Relaxed point defects in CsZn3CdGa3Al2Te3Se9 (P1)

Each is one defect in a periodic cell, named by the atoms that it adds and removes. Nearby atoms may have rearranged, and its site needn't be the most stable one. Unless it was free, the lattice is the bulk crystal's, which may come from another functional.

One Cs vacancy (Al6Cd3Cs2Ga9Se27Te9Zn9, charge -1), relaxed in r2SCAN+rVV10:
65
Lattice="6.2606 -3.6734 7.6384 5.463 -5.0679 -7.798 8.857 12.0962 -7.6661" pbc="T T T"
Ga 13.44 3.946 -12.108
Se 14.296 5.2 -10.177
Zn 11.683 9.174 -10.192
Te 10.808 6.817 -9.351
Zn 16.107 3.785 -9.194
Se 9.824 0.028 -9.052
Se 15.118 1.745 -8.354
Ga 11.491 -1.377 -7.985
Cs 11.81 3.461 -7.951
Ga 8.735 7.295 -7.9
Zn 7.953 0.437 -7.43
Se 16.847 5.053 -7.099
Se 7.916 5.178 -7.055
Se 7.152 -1.727 -6.558
Se 13.325 6.793 -6.532
Te 12.686 0.052 -6.067
Te 9.925 8.739 -6.001
Te 18.172 1.873 -5.79
Te 9.174 1.91 -5.662
Al 8.95 -2.909 -5.537
Al 15.146 5.656 -5.487
Al 6.204 5.758 -5.441
Se 7.879 -5.012 -5.043
Se 14.077 3.53 -4.981
Se 5.125 3.654 -4.912
Ga 14.48 -1.483 -4.823
Ga 5.529 -1.375 -4.769
Ga 11.691 7.194 -4.744
Ga 10.746 0.329 -4.36
Se 13.457 -3.617 -4.326
Se 4.507 -3.5 -4.26
Se 10.689 5.028 -4.252
Cd 16.034 2.012 -4.024
Cd 7.023 2.11 -3.906
Se 9.864 -1.799 -3.584
Se 16.002 6.746 -3.514
Se 7.096 6.881 -3.502
Al 6.306 -4.743 -3.249
Al 12.471 3.779 -3.206
Al 3.511 3.861 -3.129
Se 15.294 -0.275 -2.942
Se 6.326 -0.182 -2.862
Se 12.537 8.328 -2.837
Zn 11.741 -3.121 -2.565
Se 11.588 1.631 -2.457
Zn 9.006 5.597 -2.516
Se 2.617 1.745 -2.365
Te 10.941 -5.47 -1.679
Te 8.118 3.264 -1.637
Zn 13.389 0.216 -1.485
Zn 4.406 0.317 -1.414
Se 7.159 -3.553 -1.35
Se 13.302 4.99 -1.329
Se 12.428 -1.828 -0.653
Se 3.473 -1.721 -0.563
Ga 8.838 -4.96 -0.288
Cs 9.089 -0.133 -0.254
Zn 5.269 -3.123 0.237
Zn 11.463 5.428 0.297
Se 5.225 1.59 0.66
Se 10.642 3.239 1.177
Te 9.977 -3.523 1.657
Te 6.464 -1.668 2.05
Ga 8.029 -3.233 3.376
Cd 4.323 -1.431 3.824

Se in place of one Cs atom (Al6Cd3Cs2Ga9Se28Te9Zn9, charge -2, atomic moments summing to 0.6 μB), loosely relaxed in r2SCAN+rVV10:
66
Lattice="6.2606 -3.6734 7.6384 5.463 -5.0679 -7.798 8.857 12.0962 -7.6661" pbc="T T T"
Ga 13.466 3.959 -12.146
Se 14.366 5.157 -10.186
Zn 11.685 9.18 -10.179
Te 10.8 6.826 -9.351
Zn 16.205 3.756 -9.156
Se 9.839 0.022 -9.052
Se 15.107 1.743 -8.357
Ga 11.502 -1.386 -7.983
Cs 11.844 3.477 -7.95
Ga 8.717 7.32 -7.916
Zn 7.958 0.416 -7.427
Se 7.914 5.181 -7.079
Se 16.827 5.038 -7.044
Se 7.167 -1.739 -6.555
Se 13.283 6.799 -6.506
Te 12.703 0.059 -6.079
Te 9.899 8.789 -6.087
Te 18.166 1.891 -5.785
Te 9.181 1.918 -5.679
Al 8.959 -2.936 -5.538
Al 15.112 5.676 -5.485
Al 6.224 5.765 -5.45
Se 7.907 -5.039 -5.025
Se 14.05 3.53 -4.97
Se 5.149 3.656 -4.942
Ga 14.49 -1.489 -4.814
Ga 5.535 -1.408 -4.769
Ga 11.665 7.307 -4.653
Ga 10.732 0.314 -4.382
Se 13.488 -3.631 -4.32
Se 10.669 5.036 -4.277
Se 4.522 -3.526 -4.227
Cd 16.028 2.018 -4.037
Cd 7.033 2.103 -3.918
Se 9.859 -1.808 -3.59
Se 15.983 6.721 -3.486
Se 7.109 6.892 -3.518
Al 6.328 -4.765 -3.23
Al 12.418 3.779 -3.222
Al 3.555 3.846 -3.143
Se 15.294 -0.275 -2.936
Se 6.355 -0.193 -2.872
Se 12.705 8.273 -2.688
Zn 11.746 -3.118 -2.58
Se 11.572 1.606 -2.476
Zn 9.027 5.603 -2.536
Se 2.665 1.761 -2.343
Te 10.992 -5.491 -1.641
Te 8.126 3.265 -1.638
Zn 13.382 0.208 -1.487
Zn 4.432 0.3 -1.414
Se 13.27 4.978 -1.354
Se 7.193 -3.587 -1.325
Se 12.433 -1.844 -0.65
Se 11.278 -8.21 -0.595
Se 3.494 -1.727 -0.548
Ga 8.866 -5.007 -0.244
Cs 9.086 -0.167 -0.243
Zn 5.272 -3.17 0.244
Zn 11.472 5.457 0.293
Se 5.244 1.578 0.661
Se 10.656 3.256 1.188
Te 9.981 -3.534 1.694
Te 6.465 -1.718 2.084
Ga 8.024 -3.258 3.444
Cd 4.318 -1.482 3.88

Se in place of one Ga atom (Al6Cd3Cs3Ga8Se28Te9Zn9, charge +3), relaxed in r2SCAN+rVV10:
66
Lattice="6.2606 -3.6734 7.6384 5.463 -5.0679 -7.798 8.857 12.0962 -7.6661" pbc="T T T"
Se 13.115 7.881 -12.179
Ga 13.566 3.851 -11.893
Zn 11.668 8.924 -10.302
Se 14.391 5.07 -9.995
Zn 16.273 3.721 -9.165
Te 10.805 6.739 -9.19
Se 9.792 0.008 -9.029
Se 15.172 1.792 -8.254
Ga 11.48 -1.371 -7.961
Cs 11.803 3.419 -7.906
Ga 8.723 7.252 -7.784
Zn 7.959 0.605 -7.475
Se 16.927 5.083 -7.11
Se 7.898 5.165 -6.969
Se 7.182 -1.653 -6.624
Se 13.321 6.751 -6.546
Te 12.665 0.073 -6.063
Te 9.927 8.726 -5.926
Te 9.202 1.969 -5.673
Al 8.988 -2.905 -5.482
Al 15.146 5.606 -5.54
Te 18.205 1.98 -5.38
Al 6.22 5.795 -5.364
Se 7.913 -5.032 -5.087
Se 14.066 3.518 -4.97
Se 5.484 -1.288 -4.894
Se 5.061 3.717 -4.93
Ga 14.43 -1.412 -4.765
Ga 11.735 7.164 -4.732
Se 13.426 -3.579 -4.364
Ga 10.747 0.392 -4.341
Se 10.693 5.057 -4.182
Cd 7.09 2.39 -3.981
Cd 15.83 2.014 -3.768
Se 9.819 -1.73 -3.568
Se 16.054 6.623 -3.539
Se 7.076 6.865 -3.373
Al 6.28 -4.977 -3.296
Al 12.483 3.809 -3.179
Se 6.301 -0.017 -3.096
Al 3.471 3.92 -3.139
Se 12.653 8.342 -2.88
Se 15.262 -0.328 -2.828
Zn 11.759 -2.991 -2.618
Se 2.609 1.745 -2.37
Se 11.586 1.684 -2.423
Zn 9.028 5.63 -2.433
Te 10.929 -5.349 -1.745
Te 8.121 3.275 -1.591
Se 7.066 -3.546 -1.528
Zn 4.359 0.323 -1.403
Zn 13.348 0.262 -1.418
Se 13.401 5.039 -1.291
Se 3.563 -1.838 -0.774
Se 12.351 -1.793 -0.625
Ga 8.747 -4.937 -0.443
Cs 9.149 0.029 -0.261
Zn 11.419 5.342 0.027
Zn 5.298 -3.222 0.195
Se 5.189 1.572 0.644
Se 10.732 3.427 1.327
Te 9.806 -3.343 1.559
Te 6.621 -1.764 1.94
Ga 8.006 -3.325 3.47
Cd 4.403 -1.423 3.757
Cs 6.424 -3.774 7.386

Se in place of one Ga atom (Al6Cd3Cs3Ga8Se28Te9Zn9, charge +2, atomic moments summing to 0.6 μB), relaxed in r2SCAN+rVV10:
66
Lattice="6.2606 -3.6734 7.6384 5.463 -5.0679 -7.798 8.857 12.0962 -7.6661" pbc="T T T"
Se 13.176 8.089 -12.189
Ga 13.524 3.901 -11.948
Zn 11.671 8.999 -10.341
Se 14.347 5.129 -10.044
Te 10.797 6.782 -9.261
Zn 16.199 3.758 -9.168
Se 9.834 0.018 -9.047
Se 15.15 1.795 -8.26
Ga 11.5 -1.377 -7.968
Cs 11.779 3.438 -7.902
Ga 8.734 7.253 -7.812
Zn 7.98 0.508 -7.471
Se 16.879 5.083 -7.11
Se 7.919 5.158 -6.99
Se 7.241 -1.751 -6.657
Se 13.297 6.771 -6.543
Te 12.675 0.064 -6.058
Te 9.925 8.718 -5.939
Te 9.18 1.917 -5.658
Al 9.022 -2.932 -5.509
Te 18.192 1.97 -5.493
Al 15.118 5.626 -5.529
Al 6.238 5.782 -5.378
Se 7.911 -5.032 -5.062
Se 14.048 3.531 -4.958
Se 5.103 3.692 -4.921
Ga 14.453 -1.437 -4.781
Se 5.551 -1.316 -4.79
Ga 11.712 7.157 -4.724
Se 13.452 -3.596 -4.349
Ga 10.752 0.361 -4.337
Se 10.678 5.039 -4.186
Cd 15.879 2.013 -3.858
Cd 7.08 2.293 -3.928
Se 9.835 -1.765 -3.571
Se 16.029 6.685 -3.562
Se 7.087 6.885 -3.401
Al 6.271 -4.886 -3.294
Al 12.468 3.803 -3.16
Al 3.502 3.902 -3.137
Se 15.282 -0.31 -2.865
Se 6.34 -0.066 -2.911
Se 12.594 8.326 -2.849
Zn 11.767 -3.019 -2.604
Se 2.617 1.743 -2.4
Se 11.592 1.659 -2.422
Zn 9.021 5.635 -2.438
Te 10.91 -5.366 -1.732
Te 8.145 3.277 -1.588
Se 7.065 -3.533 -1.472
Zn 13.369 0.235 -1.435
Zn 4.358 0.322 -1.394
Se 13.374 5.031 -1.275
Se 3.501 -1.816 -0.751
Se 12.402 -1.82 -0.627
Ga 8.748 -4.934 -0.405
Cs 9.142 -0.025 -0.234
Zn 11.438 5.399 0.141
Zn 5.258 -3.176 0.213
Se 5.237 1.555 0.636
Se 10.724 3.374 1.292
Te 9.852 -3.401 1.558
Te 6.501 -1.692 1.975
Ga 7.985 -3.263 3.378
Cd 4.368 -1.449 3.788
Cs 6.44 -3.759 7.372

Cd in place of one Se atom (Al6Cd4Cs3Ga9Se26Te9Zn9, charge +4), loosely relaxed in r2SCAN+rVV10:
66
Lattice="6.2606 -3.6734 7.6384 5.463 -5.0679 -7.798 8.857 12.0962 -7.6661" pbc="T T T"
Se 13.241 8.173 -12.143
Ga 13.512 3.906 -12.001
Zn 11.462 9.021 -10.328
Se 14.297 5.115 -10.064
Zn 16.156 3.741 -9.194
Te 10.835 6.803 -9.237
Se 9.848 0.067 -9.006
Se 15.121 1.795 -8.253
Ga 11.505 -1.292 -7.9
Cs 11.758 3.42 -7.892
Ga 8.72 7.269 -7.822
Zn 7.907 0.464 -7.49
Se 16.878 5.073 -7.127
Se 7.93 5.174 -6.99
Se 7.262 -1.857 -6.777
Se 13.277 6.719 -6.537
Te 12.679 0.115 -5.985
Te 9.943 8.733 -5.97
Te 9.15 1.819 -5.663
Te 18.15 1.961 -5.545
Al 15.119 5.595 -5.527
Al 8.98 -2.868 -5.424
Al 6.236 5.834 -5.407
Ga 5.438 -1.727 -5.289
Se 7.932 -5.032 -5.096
Se 14.063 3.516 -4.945
Se 5.11 3.729 -4.922
Ga 14.488 -1.383 -4.758
Ga 11.674 7.14 -4.72
Se 13.478 -3.545 -4.336
Ga 10.753 0.37 -4.263
Se 10.66 5.018 -4.19
Cd 7.252 2.666 -3.956
Cd 15.901 2.02 -3.837
Se 15.987 6.757 -3.58
Se 9.762 -1.718 -3.478
Se 7.104 6.895 -3.417
Al 6.335 -4.991 -3.322
Al 12.465 3.802 -3.16
Al 3.549 3.995 -3.118
Se 12.556 8.324 -2.862
Se 15.314 -0.288 -2.827
Cd 5.553 -1.753 -2.676
Zn 11.762 -2.975 -2.611
Se 2.68 1.78 -2.488
Se 11.585 1.681 -2.374
Zn 9.027 5.621 -2.428
Te 10.963 -5.377 -1.831
Te 8.149 3.238 -1.489
Se 7.084 -3.652 -1.442
Zn 13.384 0.251 -1.432
Se 13.391 5.052 -1.3
Zn 4.019 0.676 -0.886
Se 3.723 -1.734 -0.81
Se 12.396 -1.801 -0.631
Ga 8.929 -4.995 -0.358
Cs 9.215 -0.034 -0.146
Zn 11.474 5.475 0.132
Zn 5.364 -3.289 0.398
Se 5.329 1.635 0.845
Se 10.736 3.447 1.286
Te 10.059 -3.532 1.576
Te 6.563 -1.677 1.989
Ga 8.11 -3.288 3.281
Cd 4.377 -1.496 3.73
Cs 6.351 -3.763 7.322

Zn in place of one Se atom (Al6Cd3Cs3Ga9Se26Te9Zn10, charge +4), loosely relaxed in r2SCAN+rVV10:
66
Lattice="6.2606 -3.6734 7.6384 5.463 -5.0679 -7.798 8.857 12.0962 -7.6661" pbc="T T T"
Se 13.236 8.146 -12.14
Ga 13.513 3.91 -11.999
Zn 11.441 9.007 -10.371
Se 14.309 5.116 -10.06
Zn 16.172 3.748 -9.196
Te 10.826 6.81 -9.237
Se 9.839 0.075 -9.008
Se 15.13 1.808 -8.255
Ga 11.504 -1.281 -7.91
Cs 11.754 3.434 -7.905
Ga 8.715 7.283 -7.821
Zn 7.909 0.472 -7.48
Se 16.874 5.096 -7.124
Se 7.937 5.184 -6.991
Se 7.232 -1.818 -6.7
Se 13.274 6.736 -6.557
Te 12.68 0.127 -5.999
Te 9.946 8.746 -5.971
Te 9.16 1.841 -5.665
Te 18.151 1.978 -5.532
Al 15.108 5.618 -5.53
Al 8.984 -2.862 -5.427
Al 6.238 5.842 -5.412
Se 7.942 -5.035 -5.115
Ga 5.479 -1.687 -5.115
Se 14.058 3.534 -4.957
Se 5.108 3.739 -4.927
Ga 14.486 -1.372 -4.776
Ga 11.681 7.153 -4.726
Se 13.479 -3.533 -4.352
Ga 10.76 0.382 -4.269
Se 10.66 5.035 -4.191
Cd 7.255 2.678 -3.964
Cd 15.884 2.032 -3.836
Se 15.977 6.774 -3.581
Se 9.786 -1.714 -3.488
Se 7.1 6.902 -3.418
Al 6.353 -5.001 -3.333
Al 12.465 3.816 -3.165
Al 3.543 4.007 -3.125
Se 12.57 8.332 -2.865
Se 15.312 -0.284 -2.839
Zn 5.452 -2.096 -2.661
Zn 11.787 -2.952 -2.617
Se 2.653 1.805 -2.478
Se 11.59 1.693 -2.377
Zn 9.023 5.628 -2.425
Te 10.977 -5.351 -1.829
Se 7.098 -3.604 -1.494
Te 8.151 3.246 -1.494
Zn 13.39 0.262 -1.434
Se 13.392 5.068 -1.305
Se 3.826 -1.727 -0.949
Zn 4.05 0.691 -0.938
Se 12.402 -1.788 -0.626
Ga 8.97 -4.989 -0.324
Cs 9.201 -0.038 -0.171
Zn 11.475 5.477 0.123
Zn 5.383 -3.284 0.371
Se 5.321 1.644 0.826
Se 10.738 3.451 1.275
Te 10.088 -3.532 1.629
Te 6.556 -1.67 1.977
Ga 8.107 -3.268 3.283
Cd 4.385 -1.482 3.736
Cs 6.359 -3.739 7.332

Zn in place of one Te atom (Al6Cd3Cs3Ga9Se27Te8Zn10, charge -4), loosely relaxed in r2SCAN+rVV10:
66
Lattice="6.2606 -3.6734 7.6384 5.463 -5.0679 -7.798 8.857 12.0962 -7.6661" pbc="T T T"
Ga 13.508 3.937 -12.086
Zn 11.559 9.139 -10.222
Se 14.189 5.239 -10.119
Zn 16 3.832 -9.164
Te 10.431 6.996 -9.132
Se 9.916 0.13 -9.005
Se 14.988 1.778 -8.377
Ga 11.55 -1.341 -7.974
Cs 11.693 3.598 -7.935
Zn 7.98 0.379 -7.403
Ga 8.161 7.316 -7.411
Se 16.822 5.08 -7.175
Se 8.072 4.534 -7.047
Se 7.242 -1.77 -6.527
Se 13.315 6.815 -6.521
Te 12.727 0.034 -6.024
Te 10.076 8.855 -5.866
Al 6.556 5.9 -5.775
Te 18.059 1.76 -5.718
Te 9.201 1.815 -5.581
Al 9.027 -2.911 -5.527
Al 15.184 5.698 -5.514
Se 7.836 -4.95 -5.032
Se 14.088 3.563 -4.989
Ga 14.574 -1.532 -4.897
Se 5.218 3.765 -4.906
Ga 5.453 -1.212 -4.811
Ga 11.693 7.176 -4.713
Se 13.558 -3.654 -4.328
Se 4.469 -3.489 -4.253
Ga 10.762 0.226 -4.31
Se 10.635 5.011 -4.319
Cd 6.954 2.082 -3.914
Cd 16.009 2.08 -3.825
Se 16.145 6.928 -3.711
Se 7.123 6.856 -3.603
Se 9.93 -1.909 -3.523
Al 6.208 -4.72 -3.249
Al 12.434 3.795 -3.242
Al 3.667 3.93 -3.1
Se 15.278 -0.336 -2.973
Se 6.468 -0.219 -2.789
Se 12.464 8.316 -2.768
Zn 11.81 -3.272 -2.598
Zn 8.972 5.594 -2.549
Se 11.642 1.589 -2.443
Se 2.72 1.89 -2.267
Te 10.831 -5.522 -1.796
Te 8.146 3.247 -1.658
Zn 13.356 0.027 -1.459
Zn 4.509 0.359 -1.465
Se 13.144 5.144 -1.476
Se 7.103 -3.56 -1.408
Se 12.339 -2.031 -0.621
Se 3.488 -1.675 -0.648
Ga 8.88 -4.769 -0.164
Cs 9.105 -0.207 -0.142
Zn 5.281 -3.097 0.196
Zn 11.366 5.443 0.188
Se 5.322 1.614 0.67
Se 10.711 3.201 1.089
Zn 9.957 -3.802 1.701
Te 6.35 -1.61 2.032
Ga 8.375 -2.882 3.157
Cd 4.193 -1.512 3.74
Cs 6.427 -3.783 7.355

Ga in place of one Al atom (Al5Cd3Cs3Ga10Se27Te9Zn9, charge -1, atomic moments summing to 0.6 μB), relaxed in r2SCAN+rVV10:
66
Lattice="6.2606 -3.6734 7.6384 5.463 -5.0679 -7.798 8.857 12.0962 -7.6661" pbc="T T T"
Ga 13.424 3.911 -12.054
Zn 11.668 9.175 -10.219
Se 14.193 5.153 -10.09
Te 10.796 6.839 -9.318
Zn 16.061 3.792 -9.177
Se 9.843 0.005 -9.028
Se 15.115 1.742 -8.343
Ga 11.556 -1.417 -8.042
Cs 11.758 3.427 -7.926
Ga 8.72 7.26 -7.852
Zn 7.966 0.358 -7.392
Se 16.858 5.073 -7.114
Se 7.931 5.147 -7.011
Se 7.17 -1.816 -6.578
Se 13.325 6.821 -6.536
Te 12.676 0.024 -6.056
Te 9.908 8.703 -5.964
Te 18.102 1.808 -5.717
Te 9.193 1.872 -5.649
Ga 9.073 -3.028 -5.463
Al 15.141 5.66 -5.512
Al 6.197 5.733 -5.427
Se 7.707 -5.169 -5.02
Se 14.075 3.552 -4.986
Se 5.12 3.637 -4.897
Ga 14.474 -1.481 -4.824
Ga 5.543 -1.392 -4.844
Ga 11.718 7.191 -4.733
Se 13.45 -3.602 -4.289
Se 4.471 -3.509 -4.285
Ga 10.772 0.344 -4.29
Se 10.719 5.041 -4.254
Cd 15.967 2.025 -3.954
Cd 7.044 2.1 -3.907
Se 16.01 6.77 -3.558
Se 7.08 6.853 -3.481
Se 9.863 -1.668 -3.405
Al 6.212 -4.815 -3.232
Al 12.502 3.815 -3.182
Al 3.517 3.886 -3.114
Se 15.304 -0.294 -2.93
Se 6.351 -0.222 -2.939
Se 12.509 8.35 -2.813
Zn 11.752 -2.975 -2.548
Zn 9.027 5.617 -2.531
Se 2.647 1.734 -2.402
Se 11.663 1.679 -2.427
Te 10.891 -5.35 -1.747
Te 8.199 3.292 -1.689
Zn 13.414 0.205 -1.453
Zn 4.497 0.337 -1.472
Se 7.099 -3.558 -1.383
Se 13.332 5.021 -1.29
Se 12.481 -1.825 -0.578
Se 3.468 -1.685 -0.614
Ga 8.802 -4.915 -0.311
Cs 9.064 -0.071 -0.216
Zn 5.256 -3.088 0.229
Zn 11.442 5.403 0.295
Se 5.408 1.515 0.504
Se 10.643 3.22 1.183
Te 9.965 -3.492 1.609
Te 6.428 -1.637 2.049
Ga 8.035 -3.197 3.317
Cd 4.263 -1.406 3.8
Cs 6.417 -3.654 7.442
